Relaxed surfaces of YZrN2 (R-3m)

Miller indices refer to the conventional cell with roughly a = 3.3 Å, c = 16.3 Å. A slab's termination, or an adsorbate's site, needn't be the most stable one. Unless it was free, the lattice is the bulk crystal's, which may come from another functional.

A (10-14) slab (14 N, 7 Y and 7 Zr atoms), relaxed in PBEsol:
28
Lattice="3.2995 0 0 0 6.6503 0 0 0 29.4711" pbc="T T F"
Y 1.65 1.729 7.725
N 0 3.515 7.699
N 0 6.625 7.763
Zr 1.65 5.067 7.873
N 1.65 1.64 10.048
N 1.65 5.116 9.967
Zr 0 0.086 10.078
Y 0 3.348 10.087
N 0 0.104 12.357
Zr 1.65 1.685 12.381
Y 1.65 5.017 12.386
N 0 3.271 12.481
Y 0 0 14.736
N 1.65 1.75 14.68
Zr 0 3.325 14.736
N 1.65 4.901 14.791
N 0 3.379 16.99
Y 1.65 1.633 17.085
Zr 1.65 4.966 17.09
N 0 6.547 17.114
Y 0 3.302 19.384
N 1.65 5.01 19.423
Zr 0 6.564 19.393
N 1.65 1.535 19.504
Zr 1.65 1.584 21.599
N 0 0.025 21.708
Y 1.65 4.921 21.746
N 0 3.135 21.772
